Relaxed structures from a DFT study of one He atom in amorphous Nb2O5

They can include metastable forms, forms that only their symmetry keeps from distorting, and reference structures, such as a clean host or a free molecule. Many lattices were held, and may come from another functional. Learned potentials proposed many of the starting structures, and made any amorphous part.

A cell of the film with one added He (1 He, 30 Nb and 75 O atoms), relaxed in r2SCAN+rVV10:
106
Lattice="11.7653 0.346 0.4624 0.3379 11.7713 0.1932 0.4582 0.1955 11.7374" pbc="T T T"
O 2.002 7.23 0.272
O 4.145 9.022 0.542
O 4.372 5.936 0.879
O 6.85 7.844 0.9
Nb 3.649 10.747 0.967
O 4.138 2.105 1.095
O 2.564 4.063 1.185
O 8.582 5.125 1.194
Nb 3.313 7.55 1.555
O 8.655 0.822 1.81
Nb 4.374 4.071 1.751
O 2.11 0.279 1.934
O 11.371 7.322 1.983
O 11.701 11.943 1.969
Nb 2.198 2.178 2.089
O 8.874 7.607 2.102
O 2.339 9.45 2.196
O 4.801 10.982 2.453
O 7.125 3.361 2.734
Nb 0.86 10.485 2.742
O 4.984 7.678 2.783
Nb 7.067 8.155 2.806
O 7.153 9.988 2.786
O 0.554 2.484 2.88
O 2.233 7.009 3.005
Nb 8.31 4.83 3.07
Nb 8.23 1.784 3.247
O 3.422 2.838 3.251
O 9.609 3.164 3.282
O 4.718 5.021 3.347
O 11.188 9.615 3.384
O 6.354 1.034 3.527
O 7.065 6.161 3.485
Nb 10.347 7.883 3.52
O 10.007 5.656 3.71
Nb 6.058 11.147 3.938
O 0.986 4.939 4.184
Nb 11.218 4.129 4.308
O 8.654 8.325 4.407
O 1.04 11.141 4.422
Nb 5.061 6.501 4.519
O 8.726 0.7 4.687
Nb 1.471 6.653 4.785
O 6.154 8.228 4.773
O 11.36 7.466 5.012
O 8.114 4.279 5.106
O 3.416 6.803 5.237
O 4.597 11.372 5.187
O 7.269 10.546 5.39
O 1.391 8.626 5.498
O 10.866 3.578 5.877
O 5.822 5.674 6.014
Nb 7.573 8.534 6.228
Nb 0.766 10.172 6.242
O 10.747 10.796 6.501
Nb 7.536 4.962 6.648
Nb 8.803 11.527 6.556
O 1.29 6.041 6.669
O 8.203 6.759 6.677
O 2.212 11.46 6.829
Nb 4.019 11.734 6.916
O 6.359 3.238 7.067
O 9.359 1.269 7.234
O 8.632 9.673 7.249
O 7.05 0.557 7.305
O 4.017 1.667 7.394
O 6.136 8.407 7.448
O 3.622 4.501 7.632
O 3.569 7.251 7.947
O 8.543 4.005 7.965
O 4.713 10.46 7.999
O 0.793 9.675 8.123
Nb 7.988 2.175 8.166
He 11.884 2.462 8.235
Nb 4.796 3.236 8.211
Nb 2.2 5.859 8.246
Nb 4.648 8.52 8.69
O 1.541 4.178 9.145
O 5.826 4.882 9.096
O 6.258 2.176 9.377
O 1.237 6.841 9.478
O 3.185 9.341 9.656
O 8.799 1.843 9.79
Nb 1.458 10.028 9.863
O 0.863 11.866 9.878
O 3.968 2.889 10.041
O 5.394 7.622 10.124
O 3.562 5.462 10.351
Nb 5.729 5.761 10.673
Nb 2.379 4.11 10.779
O 7.591 6.175 10.758
Nb 5.523 1.909 11.167
O 10.435 7.353 11.307
O 9.722 11.141 11.345
Nb 0.701 0.823 11.447
O 5.012 11.98 11.369
Nb 9.09 1.021 11.509
O 0.917 5.14 11.537
O 12.279 9.35 11.482
O 2.401 11.057 11.585
O 10.807 1.98 11.686
O 1.864 2.316 11.738
O 7.149 1.378 11.821
O 5.912 4.065 11.789
Nb 12.374 7.354 11.913
Nb 8.791 6.946 12.028

A cell of the film with one added He (1 He, 30 Nb and 75 O atoms), relaxed in r2SCAN+rVV10:
106
Lattice="11.7653 0.346 0.4624 0.3379 11.7713 0.1932 0.4582 0.1955 11.7374" pbc="T T T"
O 2.02 7.262 0.262
O 4.167 9.062 0.536
O 4.388 5.972 0.865
O 6.875 7.872 0.89
Nb 3.671 10.789 0.964
O 4.147 2.142 1.084
O 2.575 4.1 1.171
O 8.61 5.15 1.203
Nb 3.339 7.587 1.54
Nb 4.384 4.108 1.74
O 8.678 0.91 1.823
O 2.13 0.316 1.925
O 11.719 11.984 1.942
O 11.391 7.36 1.973
Nb 2.207 2.215 2.077
O 8.892 7.628 2.101
O 2.347 9.491 2.17
O 4.826 11.021 2.439
Nb 0.868 10.523 2.718
O 7.143 3.416 2.762
O 5.008 7.712 2.772
Nb 7.085 8.19 2.797
O 7.175 10.023 2.777
O 0.573 2.522 2.885
O 2.261 7.055 2.993
Nb 8.339 4.878 3.081
O 3.433 2.878 3.236
Nb 8.246 1.84 3.269
O 9.632 3.211 3.312
O 4.734 5.059 3.335
O 11.194 9.657 3.365
O 6.369 1.077 3.53
O 7.084 6.199 3.491
Nb 10.367 7.919 3.511
O 10.036 5.701 3.723
Nb 6.085 11.185 3.932
O 1.014 4.989 4.17
Nb 11.248 4.172 4.325
O 8.671 8.355 4.4
O 1.042 11.182 4.397
Nb 5.086 6.531 4.514
O 8.746 0.703 4.666
Nb 1.499 6.703 4.773
O 6.169 8.264 4.765
O 11.387 7.518 5.003
O 8.148 4.325 5.13
O 3.44 6.841 5.231
O 4.612 11.406 5.164
O 7.285 10.587 5.384
O 1.428 8.678 5.473
O 10.922 3.635 5.904
O 5.843 5.703 6.008
Nb 7.593 8.546 6.217
Nb 0.801 10.222 6.225
O 10.777 10.842 6.523
Nb 8.828 11.545 6.536
Nb 7.549 4.982 6.673
O 1.311 6.083 6.656
O 8.214 6.783 6.697
O 2.209 11.557 6.776
Nb 4.021 11.777 6.887
O 9.364 1.349 7.142
O 6.38 3.247 7.051
O 8.673 9.679 7.207
O 7.09 0.538 7.336
O 4.052 1.693 7.386
O 6.157 8.459 7.447
O 3.641 4.527 7.621
O 3.591 7.277 7.942
O 8.544 4.025 8.002
O 4.667 10.479 7.968
O 0.898 9.718 8.099
Nb 8.015 2.179 8.155
Nb 4.821 3.266 8.202
Nb 2.217 5.886 8.232
Nb 4.667 8.546 8.683
O 1.558 4.202 9.13
O 5.854 4.919 9.071
He 10.091 10.754 9.103
O 6.282 2.219 9.377
O 1.254 6.863 9.466
O 8.821 1.719 9.749
O 3.233 9.352 9.696
Nb 1.51 10.063 9.866
O 0.859 11.892 9.856
O 3.985 2.919 10.03
O 5.429 7.647 10.113
O 3.583 5.49 10.335
Nb 5.751 5.789 10.656
Nb 2.397 4.139 10.764
O 7.616 6.188 10.758
Nb 5.543 1.947 11.161
O 10.453 7.38 11.301
Nb 0.703 0.864 11.415
O 12.3 9.379 11.449
O 5.035 12.015 11.36
Nb 9.098 1.031 11.534
O 0.933 5.17 11.523
O 9.721 11.127 11.521
O 2.422 11.108 11.558
O 10.807 2.018 11.664
O 1.872 2.352 11.724
O 7.168 1.426 11.828
O 5.926 4.098 11.78
Nb 12.397 7.382 11.902
Nb 8.814 6.967 12.027
